Relaxed structures from a DFT study of interstitial Ta at the Lomer edge dislocation in Si (Fd-3m)

They can include metastable forms and reference structures, such as a clean host or a free molecule. Learned potentials proposed many of the starting structures, and made any amorphous part.

The defect in the dipole's cell (Si560Ta, charge +1), relaxed in r2SCAN:
561
Lattice="19.118 -19.3038 -1.9265 19.1181 19.3038 1.9234 0 0 15.3992" pbc="T T T"
Si 19.229 -17.238 0.004
Si 21.239 -15.857 0
Si 17.457 -15.784 0.021
Si 15.889 -11.686 0
Si 19.632 -11.731 0.001
Si 23.467 -11.727 -0.002
Si 12.123 -11.57 -0.002
Si 25.444 -10.362 -0.002
Si 14.044 -10.302 -0.001
Si 17.777 -10.323 -0.001
Si 21.55 -10.339 -0.001
Si 8.273 -6.481 0
Si 12.105 -6.48 -0.001
Si 15.807 -6.319 -0.001
Si 19.496 -6.203 -0.002
Si 23.34 -6.185 -0.002
Si 27.255 -6.062 -0.002
Si 31.264 -6.009 -0.003
Si 10.189 -5.241 -0.001
Si 6.493 -5.029 -0.001
Si 13.884 -5.028 -0.001
Si 17.551 -4.817 -0.002
Si 21.349 -4.809 -0.002
Si 25.207 -4.75 -0.002
Si 33.363 -4.745 -0.003
Si 29.209 -4.643 -0.002
Ta 29.702 -1.57 -0.002
Si 9.003 -1.247 -0.001
Si 11.381 -1.247 -0.001
Si 5.431 -0.765 0
Si 14.954 -0.762 -0.002
Si 1.581 -0.704 0
Si 18.809 -0.707 -0.002
Si 22.654 -0.665 -0.002
Si 35.975 -0.658 -0.003
Si 26.541 -0.554 -0.002
Si 32.412 -0.422 -0.004
Si 31.795 -1.771 1.761
Si 18.876 -18.586 1.925
Si 17.611 -14.454 1.946
Si 21.407 -14.488 1.926
Si 19.554 -13.085 1.934
Si 23.404 -13.128 1.925
Si 15.824 -13.002 1.922
Si 10.191 -9.025 1.924
Si 14.04 -9.019 1.925
Si 17.769 -8.99 1.925
Si 21.535 -8.956 1.927
Si 25.429 -8.934 1.928
Si 29.303 -8.909 1.92
Si 8.262 -7.756 1.924
Si 12.118 -7.754 1.924
Si 15.88 -7.63 1.925
Si 19.609 -7.565 1.925
Si 23.447 -7.571 1.928
Si 27.35 -7.483 1.931
Si 10.191 -3.996 1.925
Si 6.59 -3.729 1.925
Si 13.792 -3.728 1.925
Si 17.355 -3.463 1.924
Si 21.151 -3.444 1.924
Si 25.024 -3.361 1.916
Si 33.553 -3.325 1.888
Si 29.056 -3.145 1.89
Si 8.506 -2.479 1.924
Si 11.876 -2.479 1.925
Si 5.003 -2.098 1.925
Si 15.378 -2.096 1.924
Si 19.153 -2.05 1.924
Si 22.968 -2.016 1.925
Si 35.631 -2.013 1.921
Si 26.878 -1.907 1.917
Si 7.948 1.9 1.925
Si 12.44 1.901 1.925
Si 3.959 2.028 1.927
Si 16.434 2.028 1.925
Si 20.287 2.06 1.926
Si 24.073 2.104 1.933
Si 27.66 2.402 1.915
Si 31.02 2.418 1.93
Si 10.194 3.121 1.925
Si 6.057 3.352 1.925
Si 14.332 3.352 1.925
Si 18.274 3.445 1.925
Si 22.096 3.47 1.928
Si 25.728 3.668 1.905
Si 32.929 3.708 1.919
Si 29.33 3.942 1.9
Si 8.255 7.495 1.924
Si 12.127 7.498 1.924
Si 16.033 7.58 1.924
Si 19.877 7.564 1.924
Si 23.62 7.606 1.921
Si 27.385 7.727 1.921
Si 10.188 8.941 1.924
Si 14.054 8.949 1.924
Si 17.955 8.96 1.924
Si 21.73 8.973 1.922
Si 25.462 8.995 1.922
Si 29.311 9 1.921
Si 23.688 12.983 1.923
Si 16.128 13.13 1.924
Si 19.99 13.103 1.924
Si 18.132 14.499 1.923
Si 21.941 14.483 1.923
Si 34.613 2.176 1.983
Si 21.231 -15.861 3.849
Si 15.885 -11.689 3.848
Si 12.118 -11.575 3.848
Si 14.04 -10.306 3.848
Si 17.774 -10.326 3.849
Si 8.273 -6.482 3.85
Si 12.107 -6.48 3.85
Si 23.369 -6.166 3.849
Si 27.327 -6.014 3.84
Si 31.279 -6 3.826
Si 10.189 -5.242 3.85
Si 6.493 -5.03 3.85
Si 13.887 -5.028 3.85
Si 17.557 -4.818 3.849
Si 33.349 -4.71 3.827
Si 9.002 -1.247 3.849
Si 11.381 -1.246 3.85
Si 14.96 -0.762 3.85
Si 35.939 -0.663 3.849
Si 32.017 -0.542 3.802
Si 7.554 0.549 3.85
Si 12.83 0.55 3.85
Si 16.764 0.674 3.849
Si 10.194 4.583 3.85
Si 14.211 4.751 3.85
Si 18.102 4.815 3.85
Si 25.625 4.985 3.833
Si 33.011 5.011 3.847
Si 29.32 5.197 3.833
Si 12.152 6.05 3.85
Si 16.102 6.178 3.85
Si 23.694 6.284 3.839
Si 27.401 6.441 3.838
Si 31.227 6.455 3.843
Si 21.731 10.309 3.848
Si 25.462 10.279 3.848
Si 14.056 10.387 3.847
Si 19.889 11.736 3.849
Si 23.62 11.67 3.848
Si 12.123 11.84 3.843
Si 22.142 15.839 3.849
Si 18.341 15.871 3.845
Si 20.345 17.255 3.847
Si 19.218 -17.244 3.85
Si 17.411 -15.834 3.851
Si 19.634 -11.728 3.857
Si 23.468 -11.727 3.851
Si 25.444 -10.363 3.853
Si 21.551 -10.338 3.854
Si 15.811 -6.318 3.85
Si 19.507 -6.199 3.85
Si 21.366 -4.807 3.85
Si 25.252 -4.733 3.85
Si 29.297 -4.543 3.854
Si 5.424 -0.765 3.851
Si 1.564 -0.707 3.851
Si 18.822 -0.706 3.851
Si 22.685 -0.666 3.855
Si 26.621 -0.546 3.856
Si 3.622 0.673 3.851
Si 20.63 0.716 3.851
Si 24.495 0.765 3.853
Si 34.139 0.776 3.852
Si 28.133 1.198 3.855
Si 30.517 1.205 3.858
Si 6.178 4.75 3.85
Si 21.917 4.82 3.852
Si 8.234 6.048 3.85
Si 19.968 6.2 3.85
Si 17.961 10.348 3.85
Si 16.046 11.738 3.851
Si 31.594 -1.882 5.749
Si 18.866 -18.591 5.773
Si 17.592 -14.479 5.773
Si 21.404 -14.49 5.774
Si 19.541 -13.102 5.774
Si 23.402 -13.129 5.774
Si 15.825 -13.002 5.774
Si 10.189 -9.027 5.774
Si 14.038 -9.022 5.774
Si 17.77 -8.99 5.774
Si 21.545 -8.946 5.773
Si 25.443 -8.919 5.771
Si 29.31 -8.901 5.768
Si 8.261 -7.758 5.774
Si 12.117 -7.756 5.774
Si 15.88 -7.631 5.774
Si 19.612 -7.565 5.774
Si 23.459 -7.561 5.774
Si 27.369 -7.462 5.771
Si 10.191 -3.996 5.774
Si 6.585 -3.728 5.774
Si 13.797 -3.726 5.774
Si 17.371 -3.461 5.773
Si 21.191 -3.436 5.774
Si 25.137 -3.338 5.775
Si 33.479 -3.336 5.768
Si 29.313 -3.074 5.772
Si 8.504 -2.48 5.774
Si 11.878 -2.479 5.775
Si 4.994 -2.1 5.775
Si 15.387 -2.097 5.774
Si 19.177 -2.051 5.774
Si 23.03 -2.02 5.776
Si 35.588 -2.016 5.771
Si 27.034 -1.896 5.775
Si 7.945 1.9 5.775
Si 12.441 1.901 5.775
Si 3.952 2.026 5.776
Si 16.436 2.028 5.774
Si 20.29 2.059 5.775
Si 24.086 2.098 5.776
Si 34.547 2.106 5.775
Si 27.626 2.452 5.77
Si 31.012 2.456 5.773
Si 10.193 3.121 5.775
Si 6.053 3.351 5.775
Si 14.333 3.352 5.775
Si 18.276 3.445 5.775
Si 22.102 3.462 5.775
Si 25.704 3.7 5.77
Si 32.93 3.709 5.771
Si 29.317 3.965 5.767
Si 8.257 7.497 5.775
Si 12.127 7.5 5.773
Si 16.032 7.582 5.774
Si 19.877 7.565 5.775
Si 23.624 7.601 5.767
Si 27.387 7.718 5.767
Si 10.191 8.945 5.774
Si 14.053 8.952 5.773
Si 17.956 8.961 5.775
Si 21.734 8.969 5.77
Si 25.465 8.989 5.77
Si 29.309 8.997 5.771
Si 23.687 12.982 5.774
Si 19.987 13.104 5.773
Si 16.118 13.152 5.766
Si 18.129 14.502 5.77
Si 21.94 14.482 5.773
Si 19.217 -17.245 7.695
Si 21.23 -15.862 7.696
Si 17.411 -15.835 7.694
Si 15.886 -11.689 7.699
Si 19.635 -11.727 7.69
Si 23.472 -11.722 7.696
Si 12.118 -11.575 7.699
Si 25.45 -10.354 7.697
Si 14.04 -10.306 7.699
Si 17.775 -10.326 7.698
Si 21.553 -10.336 7.694
Si 8.273 -6.482 7.699
Si 12.108 -6.48 7.698
Si 15.814 -6.317 7.698
Si 19.514 -6.197 7.697
Si 23.381 -6.161 7.698
Si 27.344 -6.014 7.697
Si 31.277 -6.01 7.697
Si 10.19 -5.242 7.698
Si 6.492 -5.03 7.699
Si 13.889 -5.028 7.698
Si 17.563 -4.818 7.697
Si 21.376 -4.807 7.697
Si 25.271 -4.736 7.697
Si 33.347 -4.729 7.697
Si 29.312 -4.55 7.697
Si 9.001 -1.246 7.698
Si 11.381 -1.246 7.699
Si 5.42 -0.766 7.699
Si 14.963 -0.763 7.698
Si 1.556 -0.709 7.699
Si 18.829 -0.707 7.698
Si 22.699 -0.665 7.698
Si 35.922 -0.665 7.696
Si 26.645 -0.544 7.697
Si 31.985 -0.544 7.697
Si 7.551 0.548 7.699
Si 12.832 0.549 7.699
Si 3.616 0.671 7.699
Si 16.768 0.673 7.698
Si 20.637 0.714 7.698
Si 24.51 0.763 7.698
Si 34.118 0.771 7.696
Si 28.127 1.223 7.697
Si 30.51 1.226 7.697
Si 10.194 4.585 7.699
Si 6.177 4.75 7.699
Si 14.21 4.752 7.699
Si 18.101 4.816 7.699
Si 21.919 4.818 7.699
Si 25.612 5.002 7.697
Si 33.018 5.011 7.697
Si 29.315 5.21 7.697
Si 8.235 6.05 7.7
Si 12.152 6.053 7.699
Si 16.101 6.181 7.7
Si 19.969 6.199 7.699
Si 23.685 6.294 7.698
Si 27.396 6.449 7.698
Si 31.23 6.454 7.697
Si 21.733 10.305 7.697
Si 25.463 10.273 7.698
Si 14.054 10.395 7.693
Si 17.956 10.356 7.697
Si 19.89 11.734 7.698
Si 23.622 11.666 7.698
Si 16.041 11.75 7.694
Si 12.126 11.854 7.691
Si 22.128 15.839 7.698
Si 18.308 15.869 7.698
Si 20.324 17.252 7.698
Si 18.876 -18.587 9.621
Si 17.611 -14.455 9.6
Si 21.407 -14.489 9.618
Si 19.553 -13.086 9.611
Si 23.404 -13.128 9.618
Si 15.824 -13.002 9.624
Si 10.191 -9.024 9.623
Si 14.041 -9.019 9.622
Si 17.772 -8.989 9.621
Si 21.542 -8.951 9.62
Si 25.443 -8.92 9.623
Si 29.31 -8.902 9.626
Si 8.262 -7.756 9.624
Si 12.119 -7.755 9.623
Si 15.883 -7.63 9.622
Si 19.613 -7.565 9.621
Si 23.457 -7.565 9.619
Si 27.368 -7.462 9.623
Si 10.191 -3.996 9.623
Si 6.585 -3.728 9.623
Si 13.797 -3.726 9.622
Si 17.371 -3.461 9.622
Si 21.191 -3.436 9.621
Si 25.137 -3.338 9.619
Si 33.479 -3.336 9.626
Si 29.313 -3.074 9.622
Si 8.503 -2.48 9.623
Si 11.878 -2.479 9.623
Si 4.994 -2.099 9.624
Si 15.387 -2.097 9.622
Si 19.177 -2.051 9.622
Si 23.03 -2.02 9.62
Si 35.588 -2.017 9.622
Si 27.034 -1.897 9.62
Si 31.594 -1.882 9.645
Si 7.946 1.9 9.623
Si 12.441 1.901 9.623
Si 3.952 2.026 9.623
Si 16.436 2.028 9.622
Si 20.29 2.059 9.621
Si 24.086 2.098 9.619
Si 34.546 2.106 9.617
Si 27.627 2.452 9.624
Si 31.011 2.456 9.621
Si 10.193 3.121 9.623
Si 6.054 3.35 9.623
Si 14.333 3.352 9.623
Si 18.275 3.444 9.623
Si 22.102 3.462 9.622
Si 25.705 3.699 9.625
Si 32.929 3.708 9.622
Si 29.317 3.965 9.627
Si 8.26 7.502 9.623
Si 12.128 7.505 9.623
Si 16.029 7.587 9.623
Si 19.874 7.568 9.622
Si 23.623 7.601 9.628
Si 27.386 7.719 9.627
Si 10.193 8.953 9.623
Si 14.051 8.961 9.624
Si 17.952 8.967 9.623
Si 21.733 8.97 9.626
Si 25.464 8.989 9.626
Si 29.309 8.996 9.623
Si 23.686 12.982 9.621
Si 16.118 13.145 9.624
Si 19.986 13.103 9.622
Si 18.125 14.498 9.623
Si 21.937 14.482 9.622
Si 19.229 -17.239 11.542
Si 21.239 -15.857 11.545
Si 17.457 -15.785 11.525
Si 15.889 -11.687 11.546
Si 19.631 -11.732 11.543
Si 23.467 -11.728 11.544
Si 12.123 -11.57 11.548
Si 25.443 -10.364 11.542
Si 14.044 -10.302 11.547
Si 17.777 -10.324 11.546
Si 21.549 -10.341 11.543
Si 8.273 -6.48 11.548
Si 12.107 -6.479 11.547
Si 15.812 -6.318 11.547
Si 19.508 -6.2 11.545
Si 23.368 -6.167 11.544
Si 10.19 -5.242 11.548
Si 6.493 -5.029 11.548
Si 13.888 -5.028 11.547
Si 17.558 -4.818 11.546
Si 21.366 -4.808 11.545
Si 25.252 -4.734 11.544
Si 29.297 -4.543 11.541
Si 9.002 -1.247 11.547
Si 11.381 -1.246 11.548
Si 5.424 -0.765 11.548
Si 14.96 -0.763 11.546
Si 1.564 -0.707 11.548
Si 18.822 -0.707 11.545
Si 22.685 -0.666 11.541
Si 35.939 -0.663 11.544
Si 26.62 -0.547 11.538
Si 7.554 0.549 11.548
Si 12.83 0.55 11.547
Si 3.621 0.673 11.548
Si 16.764 0.674 11.547
Si 20.63 0.715 11.545
Si 24.494 0.765 11.543
Si 34.139 0.776 11.54
Si 28.133 1.198 11.539
Si 30.517 1.204 11.537
Si 10.194 4.585 11.547
Si 6.179 4.75 11.546
Si 14.21 4.752 11.548
Si 18.1 4.817 11.546
Si 21.917 4.82 11.544
Si 33.011 5.011 11.546
Si 8.236 6.05 11.547
Si 12.152 6.053 11.547
Si 16.1 6.181 11.547
Si 19.968 6.201 11.545
Si 21.729 10.31 11.548
Si 25.461 10.279 11.547
Si 19.887 11.738 11.549
Si 23.619 11.67 11.547
Si 22.128 15.839 11.547
Si 18.308 15.868 11.548
Si 20.323 17.252 11.547
Si 27.327 -6.014 11.554
Si 31.279 -6 11.568
Si 33.349 -4.71 11.566
Si 32.016 -0.542 11.592
Si 25.625 4.984 11.562
Si 29.319 5.196 11.561
Si 23.694 6.284 11.556
Si 27.401 6.441 11.556
Si 31.227 6.455 11.55
Si 14.054 10.395 11.554
Si 17.956 10.355 11.55
Si 16.041 11.75 11.553
Si 12.125 11.854 11.556
Si 34.613 2.176 13.409
Si 18.9 -18.577 13.473
Si 17.604 -14.461 13.472
Si 21.407 -14.489 13.472
Si 19.55 -13.09 13.472
Si 23.403 -13.128 13.471
Si 15.828 -12.997 13.473
Si 10.191 -9.022 13.473
Si 14.041 -9.019 13.472
Si 17.77 -8.99 13.472
Si 21.535 -8.956 13.469
Si 25.428 -8.935 13.467
Si 29.303 -8.91 13.474
Si 8.262 -7.755 13.473
Si 12.119 -7.754 13.473
Si 15.881 -7.629 13.472
Si 19.609 -7.565 13.47
Si 23.447 -7.572 13.466
Si 27.35 -7.483 13.463
Si 10.191 -3.996 13.473
Si 6.59 -3.729 13.473
Si 13.792 -3.728 13.473
Si 17.355 -3.464 13.471
Si 21.151 -3.444 13.47
Si 25.023 -3.362 13.478
Si 33.553 -3.326 13.506
Si 29.055 -3.145 13.505
Si 8.506 -2.479 13.473
Si 11.876 -2.479 13.473
Si 5.003 -2.098 13.474
Si 15.378 -2.096 13.472
Si 19.154 -2.05 13.472
Si 22.969 -2.016 13.471
Si 35.631 -2.013 13.471
Si 26.877 -1.907 13.478
Si 7.948 1.901 13.472
Si 12.44 1.902 13.472
Si 3.959 2.028 13.471
Si 16.433 2.029 13.472
Si 20.286 2.06 13.47
Si 24.073 2.104 13.462
Si 27.66 2.402 13.478
Si 31.02 2.418 13.465
Si 10.194 3.122 13.472
Si 6.057 3.352 13.472
Si 14.332 3.353 13.472
Si 18.273 3.446 13.471
Si 22.095 3.47 13.468
Si 25.728 3.668 13.49
Si 32.929 3.708 13.474
Si 29.33 3.942 13.493
Si 8.257 7.496 13.473
Si 12.127 7.5 13.474
Si 16.032 7.582 13.474
Si 19.877 7.564 13.472
Si 23.62 7.606 13.474
Si 27.384 7.727 13.473
Si 10.191 8.945 13.474
Si 14.053 8.952 13.474
Si 17.955 8.96 13.472
Si 21.73 8.973 13.473
Si 25.462 8.994 13.473
Si 29.311 9 13.473
Si 23.686 12.984 13.472
Si 19.986 13.106 13.474
Si 16.117 13.153 13.481
Si 18.128 14.503 13.477
Si 21.938 14.484 13.473
Si 31.794 -1.772 13.633
Si 7.558 0.55 15.398
Si 12.827 0.551 15.398
Si 3.632 0.677 15.399
Si 16.757 0.675 15.398
Si 20.611 0.719 15.397
Si 24.44 0.792 15.397
Si 34.344 0.977 15.396
Si 28.157 1.109 15.396
Si 30.605 1.132 15.397
Si 10.194 4.583 15.398
Si 6.177 4.749 15.398
Si 14.211 4.75 15.398
Si 18.102 4.814 15.398
Si 21.918 4.818 15.397
Si 25.62 4.993 15.397
Si 33.02 5.012 15.396
Si 29.32 5.214 15.397
Si 8.234 6.048 15.398
Si 12.152 6.05 15.398
Si 16.102 6.178 15.398
Si 19.969 6.199 15.398
Si 23.69 6.289 15.397
Si 27.397 6.45 15.397
Si 31.236 6.459 15.396
Si 17.96 10.348 15.397
Si 21.731 10.31 15.397
Si 25.461 10.28 15.397
Si 14.056 10.387 15.4
Si 16.046 11.738 15.396
Si 19.888 11.736 15.397
Si 23.619 11.671 15.397
Si 12.123 11.84 15.405
Si 22.142 15.84 15.398
Si 18.34 15.872 15.402
Si 20.345 17.256 15.399
